Relaxed structures: monolayer BiOCl on Al(100)

The learned potential PET-MAD placed the sheet on the contact. DFT then relaxed the sheet and the contact's outer planes.

The sheet on a slab of the contact (Al45Bi10Cl10O10), relaxed in r2SCAN+rVV10:
75
Lattice="3.8515 7.7029 0 -7.7029 3.8515 0 0 0 30.4469" pbc="T T F"
Al 0 0 6.908
Al -2.568 1.284 6.908
Al -5.135 2.568 6.908
Al 1.284 2.568 6.908
Al -1.284 3.852 6.908
Al -3.852 5.135 6.908
Al 2.568 5.135 6.908
Al 0 6.419 6.908
Al -2.568 7.703 6.908
Al -0.642 1.926 8.92
Al -3.21 3.21 8.92
Al -5.777 4.493 8.92
Al 0.642 4.493 8.92
Al -1.926 5.777 8.92
Al -4.493 7.061 8.92
Al 1.926 7.061 8.92
Al -0.642 8.345 8.92
Al -3.21 9.629 8.92
Al 0 0 10.89
Al -2.568 1.284 10.89
Al -5.135 2.568 10.89
Al 1.284 2.568 10.89
Al -1.284 3.852 10.89
Al -3.852 5.135 10.89
Al 2.568 5.135 10.89
Al 0 6.419 10.89
Al -2.568 7.703 10.89
Al -0.642 1.926 12.86
Al -3.21 3.21 12.86
Al -5.777 4.493 12.86
Al 0.642 4.493 12.86
Al -1.926 5.777 12.86
Al -4.493 7.061 12.86
Al 1.926 7.061 12.86
Al -0.642 8.345 12.86
Al -3.21 9.629 12.86
Al 0.007 0.014 14.874
Al -2.562 1.28 14.878
Al -1.298 3.861 14.877
Al -3.843 5.133 14.876
Al 2.555 5.128 14.876
Al -6.411 6.413 14.875
Al 0.008 6.415 14.88
Al -2.567 7.717 14.876
Al -1.296 10.263 14.876
Cl -4.199 2.957 18.323
Cl -0.345 2.956 18.317
Cl -4.204 6.803 18.326
Cl -0.347 6.802 18.309
Cl -4.198 10.653 18.326
Bi -6.123 4.879 19.709
Bi -2.275 4.879 19.708
Bi 1.58 4.877 19.707
Bi -2.274 8.733 19.709
Bi 1.581 8.731 19.708
O -0.347 1.029 20.971
O -2.273 2.953 20.97
O -4.198 4.879 20.972
O -0.347 4.88 20.969
O -6.124 6.805 20.972
O -2.272 6.805 20.97
O 1.579 6.805 20.97
O -4.198 8.731 20.972
O -0.347 8.73 20.969
O -2.273 10.656 20.971
Bi -4.198 2.952 22.239
Bi -0.347 2.954 22.238
Bi -4.198 6.805 22.239
Bi -0.347 6.805 22.237
Bi -4.199 10.657 22.239
Cl -6.125 4.879 23.624
Cl -2.273 4.879 23.624
Cl 1.579 4.88 23.624
Cl -2.272 8.731 23.625
Cl 1.578 8.73 23.624

The sheet on a slab of the contact (Al54Bi10Cl10O10), relaxed in r2SCAN+rVV10:
84
Lattice="3.8515 7.7029 0 -7.7029 3.8515 0 0 0 32.3993" pbc="T T F"
Al -0.642 1.926 6.88
Al -3.21 3.21 6.88
Al -5.777 4.493 6.88
Al 0.642 4.493 6.88
Al -1.926 5.777 6.88
Al -4.493 7.061 6.88
Al 1.926 7.061 6.88
Al -0.642 8.345 6.88
Al -3.21 9.629 6.88
Al 0 0 8.906
Al -2.568 1.284 8.906
Al -5.135 2.568 8.906
Al 1.284 2.568 8.906
Al -1.284 3.852 8.906
Al -3.852 5.135 8.906
Al 2.568 5.135 8.906
Al 0 6.419 8.906
Al -2.568 7.703 8.906
Al -0.642 1.926 10.905
Al -3.21 3.21 10.905
Al -5.777 4.493 10.905
Al 0.642 4.493 10.905
Al -1.926 5.777 10.905
Al -4.493 7.061 10.905
Al 1.926 7.061 10.905
Al -0.642 8.345 10.905
Al -3.21 9.629 10.905
Al 0 0 12.823
Al -2.568 1.284 12.823
Al -5.135 2.568 12.823
Al 1.284 2.568 12.823
Al -1.284 3.852 12.823
Al -3.852 5.135 12.823
Al 2.568 5.135 12.823
Al 0 6.419 12.823
Al -2.568 7.703 12.823
Al -0.642 1.926 14.829
Al -3.21 3.21 14.829
Al -5.777 4.493 14.829
Al 0.642 4.493 14.829
Al -1.926 5.777 14.829
Al -4.493 7.061 14.829
Al 1.926 7.061 14.829
Al -0.642 8.345 14.829
Al -3.21 9.629 14.829
Al -7.693 3.861 16.862
Al -1.295 3.865 16.86
Al -3.844 5.133 16.859
Al 2.553 5.127 16.86
Al -6.412 6.407 16.859
Al 0.009 6.411 16.868
Al -2.562 7.717 16.86
Al 1.292 8.981 16.86
Al -1.294 10.265 16.862
Cl -4.195 2.958 20.318
Cl -0.342 2.955 20.32
Cl -4.198 6.807 20.323
Cl -0.344 6.805 20.315
Cl -4.192 10.658 20.316
Bi -6.119 4.882 21.707
Bi -2.27 4.881 21.707
Bi 1.583 4.879 21.706
Bi -2.27 8.733 21.707
Bi 1.584 8.733 21.707
O -0.344 1.03 22.968
O -2.269 2.955 22.968
O -4.195 4.881 22.97
O -0.343 4.881 22.968
O -6.12 6.807 22.97
O -2.269 6.807 22.968
O 1.583 6.807 22.967
O -4.195 8.732 22.969
O -0.343 8.732 22.967
O -2.269 10.658 22.968
Bi -4.195 2.954 24.237
Bi -0.343 2.955 24.237
Bi -4.194 6.807 24.238
Bi -0.343 6.807 24.235
Bi -4.195 10.658 24.236
Cl -6.121 4.881 25.621
Cl -2.269 4.881 25.621
Cl 1.582 4.881 25.621
Cl -2.269 8.732 25.621
Cl 1.582 8.732 25.621
